Relaxed structures from a DFT study of a single Cu adatom on TiN(111), with a full layer of NH in the places of the next N

They can include metastable forms and reference structures, such as a clean host or a free molecule. Learned potentials proposed many of the starting structures, and made any amorphous part.

A clean slab (H12N48O12Ti48), relaxed in r2SCAN+rVV10 with the first 48 atoms held:
120
Lattice="10.3475 0 0 -5.1737 8.9612 0 0 0 25.9" pbc="T T F"
O 1.725 0 2
O 6.898 0 2
O -0.862 1.494 2
O 4.311 1.494 2
O 1.725 2.987 2
O 6.898 2.987 2
O -0.862 4.481 2
O 4.311 4.481 2
O -3.449 5.974 2
O 1.725 5.974 2
O -0.862 7.468 2
O 4.311 7.468 2
Ti 3.449 0 2.95
Ti 8.623 0 2.95
Ti 0.862 1.494 2.95
Ti 6.036 1.494 2.95
Ti -1.725 2.987 2.95
Ti 3.449 2.987 2.95
Ti 0.862 4.481 2.95
Ti 6.036 4.481 2.95
Ti -1.725 5.974 2.95
Ti 3.449 5.974 2.95
Ti -4.311 7.468 2.95
Ti 0.862 7.468 2.95
N 0 0 4.169
N 5.174 0 4.169
N 2.587 1.494 4.169
N 7.761 1.494 4.169
N 0 2.987 4.169
N 5.174 2.987 4.169
N -2.587 4.481 4.169
N 2.587 4.481 4.169
N 0 5.974 4.169
N 5.174 5.974 4.169
N -2.587 7.468 4.169
N 2.587 7.468 4.169
Ti 1.725 0 5.389
Ti 6.898 0 5.389
Ti -0.862 1.494 5.389
Ti 4.311 1.494 5.389
Ti 1.725 2.987 5.389
Ti 6.898 2.987 5.389
Ti -0.862 4.481 5.389
Ti 4.311 4.481 5.389
Ti -3.449 5.974 5.389
Ti 1.725 5.974 5.389
Ti -0.862 7.468 5.389
Ti 4.311 7.468 5.389
N 3.449 0 6.606
N 8.623 0 6.606
N 0.862 1.494 6.606
N 6.036 1.494 6.606
N -1.725 2.987 6.606
N 3.449 2.987 6.606
N 0.862 4.481 6.606
N 6.036 4.481 6.606
N -1.725 5.974 6.606
N 3.449 5.974 6.606
N -4.311 7.468 6.606
N 0.862 7.468 6.606
Ti 0 0 7.823
Ti 5.174 0 7.823
Ti 2.587 1.494 7.823
Ti 7.761 1.494 7.823
Ti 0 2.987 7.823
Ti 5.174 2.987 7.823
Ti -2.587 4.481 7.823
Ti 2.587 4.481 7.823
Ti 0 5.974 7.823
Ti 5.174 5.974 7.823
Ti -2.587 7.468 7.823
Ti 2.587 7.468 7.823
N 1.725 0 9.047
N 6.898 0 9.047
N -0.862 1.494 9.047
N 4.311 1.494 9.047
N 1.725 2.987 9.047
N 6.898 2.987 9.047
N -0.862 4.481 9.047
N 4.311 4.481 9.047
N -3.449 5.974 9.047
N 1.725 5.974 9.047
N -0.862 7.468 9.047
N 4.311 7.468 9.047
Ti 3.449 0 10.277
Ti 8.623 0 10.277
Ti 0.862 1.494 10.277
Ti 6.036 1.494 10.277
Ti -1.725 2.987 10.277
Ti 3.449 2.987 10.277
Ti 0.862 4.481 10.277
Ti 6.036 4.481 10.277
Ti -1.725 5.974 10.277
Ti 3.449 5.974 10.277
Ti -4.311 7.468 10.277
Ti 0.862 7.468 10.277
N 0 0 11.349
N 5.174 0 11.349
N 2.587 1.494 11.349
N 7.761 1.494 11.349
N 0 2.987 11.349
N 5.174 2.987 11.349
N -2.587 4.481 11.349
N 2.587 4.481 11.349
N 0 5.974 11.349
N 5.174 5.974 11.349
N -2.587 7.468 11.349
N 2.587 7.468 11.349
H 0 0 12.363
H 5.174 0 12.363
H 2.587 1.494 12.363
H 7.761 1.494 12.363
H 0 2.987 12.363
H 5.174 2.987 12.363
H -2.587 4.481 12.363
H 2.587 4.481 12.363
H 0 5.974 12.363
H 5.174 5.974 12.363
H -2.587 7.468 12.363
H 2.587 7.468 12.363

A clean slab (H12N48O12Ti48), relaxed in rev-vdW-DF2 with the first 48 atoms held:
120
Lattice="10.3475 0 0 -5.1737 8.9612 0 0 0 25.9" pbc="T T F"
O 1.725 0 2
O 6.898 0 2
O -0.862 1.494 2
O 4.311 1.494 2
O 1.725 2.987 2
O 6.898 2.987 2
O -0.862 4.481 2
O 4.311 4.481 2
O -3.449 5.974 2
O 1.725 5.974 2
O -0.862 7.468 2
O 4.311 7.468 2
Ti 3.449 0 2.95
Ti 8.623 0 2.95
Ti 0.862 1.494 2.95
Ti 6.036 1.494 2.95
Ti -1.725 2.987 2.95
Ti 3.449 2.987 2.95
Ti 0.862 4.481 2.95
Ti 6.036 4.481 2.95
Ti -1.725 5.974 2.95
Ti 3.449 5.974 2.95
Ti -4.311 7.468 2.95
Ti 0.862 7.468 2.95
N 0 0 4.169
N 5.174 0 4.169
N 2.587 1.494 4.169
N 7.761 1.494 4.169
N 0 2.987 4.169
N 5.174 2.987 4.169
N -2.587 4.481 4.169
N 2.587 4.481 4.169
N 0 5.974 4.169
N 5.174 5.974 4.169
N -2.587 7.468 4.169
N 2.587 7.468 4.169
Ti 1.725 0 5.389
Ti 6.898 0 5.389
Ti -0.862 1.494 5.389
Ti 4.311 1.494 5.389
Ti 1.725 2.987 5.389
Ti 6.898 2.987 5.389
Ti -0.862 4.481 5.389
Ti 4.311 4.481 5.389
Ti -3.449 5.974 5.389
Ti 1.725 5.974 5.389
Ti -0.862 7.468 5.389
Ti 4.311 7.468 5.389
N 3.449 0 6.61
N 8.623 0 6.61
N 0.862 1.494 6.61
N 6.036 1.494 6.61
N -1.725 2.987 6.61
N 3.449 2.987 6.61
N 0.862 4.481 6.61
N 6.036 4.481 6.61
N -1.725 5.974 6.61
N 3.449 5.974 6.61
N -4.311 7.468 6.61
N 0.862 7.468 6.61
Ti 0 0 7.833
Ti 5.174 0 7.833
Ti 2.587 1.494 7.833
Ti 7.761 1.494 7.833
Ti 0 2.987 7.833
Ti 5.174 2.987 7.833
Ti -2.587 4.481 7.833
Ti 2.587 4.481 7.833
Ti 0 5.974 7.833
Ti 5.174 5.974 7.833
Ti -2.587 7.468 7.833
Ti 2.587 7.468 7.833
N 1.725 0 9.058
N 6.898 0 9.058
N -0.862 1.494 9.058
N 4.311 1.494 9.058
N 1.725 2.987 9.058
N 6.898 2.987 9.058
N -0.862 4.481 9.058
N 4.311 4.481 9.058
N -3.449 5.974 9.058
N 1.725 5.974 9.058
N -0.862 7.468 9.058
N 4.311 7.468 9.058
Ti 3.449 0 10.288
Ti 8.623 0 10.288
Ti 0.862 1.494 10.288
Ti 6.036 1.494 10.288
Ti -1.725 2.987 10.288
Ti 3.449 2.987 10.288
Ti 0.862 4.481 10.288
Ti 6.036 4.481 10.288
Ti -1.725 5.974 10.288
Ti 3.449 5.974 10.288
Ti -4.311 7.468 10.288
Ti 0.862 7.468 10.288
N 0 0 11.373
N 5.174 0 11.373
N 2.587 1.494 11.373
N 7.761 1.494 11.373
N 0 2.987 11.373
N 5.174 2.987 11.373
N -2.587 4.481 11.373
N 2.587 4.481 11.373
N 0 5.974 11.373
N 5.174 5.974 11.373
N -2.587 7.468 11.373
N 2.587 7.468 11.373
H 0 0 12.396
H 5.174 0 12.396
H 2.587 1.494 12.396
H 7.761 1.494 12.396
H 0 2.987 12.396
H 5.174 2.987 12.396
H -2.587 4.481 12.396
H 2.587 4.481 12.396
H 0 5.974 12.396
H 5.174 5.974 12.396
H -2.587 7.468 12.396
H 2.587 7.468 12.396

A clean slab (H12N48O12Ti48), relaxed in RPBE with the first 48 atoms held:
120
Lattice="10.3475 0 0 -5.1737 8.9612 0 0 0 25.9" pbc="T T F"
O 1.725 0 2
O 6.898 0 2
O -0.862 1.494 2
O 4.311 1.494 2
O 1.725 2.987 2
O 6.898 2.987 2
O -0.862 4.481 2
O 4.311 4.481 2
O -3.449 5.974 2
O 1.725 5.974 2
O -0.862 7.468 2
O 4.311 7.468 2
Ti 3.449 0 2.95
Ti 8.623 0 2.95
Ti 0.862 1.494 2.95
Ti 6.036 1.494 2.95
Ti -1.725 2.987 2.95
Ti 3.449 2.987 2.95
Ti 0.862 4.481 2.95
Ti 6.036 4.481 2.95
Ti -1.725 5.974 2.95
Ti 3.449 5.974 2.95
Ti -4.311 7.468 2.95
Ti 0.862 7.468 2.95
N 0 0 4.169
N 5.174 0 4.169
N 2.587 1.494 4.169
N 7.761 1.494 4.169
N 0 2.987 4.169
N 5.174 2.987 4.169
N -2.587 4.481 4.169
N 2.587 4.481 4.169
N 0 5.974 4.169
N 5.174 5.974 4.169
N -2.587 7.468 4.169
N 2.587 7.468 4.169
Ti 1.725 0 5.389
Ti 6.898 0 5.389
Ti -0.862 1.494 5.389
Ti 4.311 1.494 5.389
Ti 1.725 2.987 5.389
Ti 6.898 2.987 5.389
Ti -0.862 4.481 5.389
Ti 4.311 4.481 5.389
Ti -3.449 5.974 5.389
Ti 1.725 5.974 5.389
Ti -0.862 7.468 5.389
Ti 4.311 7.468 5.389
N 3.449 0 6.638
N 8.623 0 6.638
N 0.862 1.494 6.638
N 6.036 1.494 6.638
N -1.725 2.987 6.638
N 3.449 2.987 6.638
N 0.862 4.481 6.638
N 6.036 4.481 6.638
N -1.725 5.974 6.638
N 3.449 5.974 6.638
N -4.311 7.468 6.638
N 0.862 7.468 6.638
Ti 0 0 7.881
Ti 5.174 0 7.881
Ti 2.587 1.494 7.881
Ti 7.761 1.494 7.881
Ti 0 2.987 7.881
Ti 5.174 2.987 7.881
Ti -2.587 4.481 7.881
Ti 2.587 4.481 7.881
Ti 0 5.974 7.881
Ti 5.174 5.974 7.881
Ti -2.587 7.468 7.881
Ti 2.587 7.468 7.881
N 1.725 0 9.121
N 6.898 0 9.121
N -0.862 1.494 9.121
N 4.311 1.494 9.121
N 1.725 2.987 9.121
N 6.898 2.987 9.121
N -0.862 4.481 9.121
N 4.311 4.481 9.121
N -3.449 5.974 9.121
N 1.725 5.974 9.121
N -0.862 7.468 9.121
N 4.311 7.468 9.121
Ti 3.449 0 10.37
Ti 8.623 0 10.37
Ti 0.862 1.494 10.37
Ti 6.036 1.494 10.37
Ti -1.725 2.987 10.37
Ti 3.449 2.987 10.37
Ti 0.862 4.481 10.37
Ti 6.036 4.481 10.37
Ti -1.725 5.974 10.37
Ti 3.449 5.974 10.37
Ti -4.311 7.468 10.37
Ti 0.862 7.468 10.37
N 0 0 11.469
N 5.174 0 11.469
N 2.587 1.494 11.469
N 7.761 1.494 11.469
N 0 2.987 11.469
N 5.174 2.987 11.469
N -2.587 4.481 11.469
N 2.587 4.481 11.469
N 0 5.974 11.469
N 5.174 5.974 11.469
N -2.587 7.468 11.469
N 2.587 7.468 11.469
H 0 0 12.489
H 5.174 0 12.489
H 2.587 1.494 12.489
H 7.761 1.494 12.489
H 0 2.987 12.489
H 5.174 2.987 12.489
H -2.587 4.481 12.489
H 2.587 4.481 12.489
H 0 5.974 12.489
H 5.174 5.974 12.489
H -2.587 7.468 12.489
H 2.587 7.468 12.489
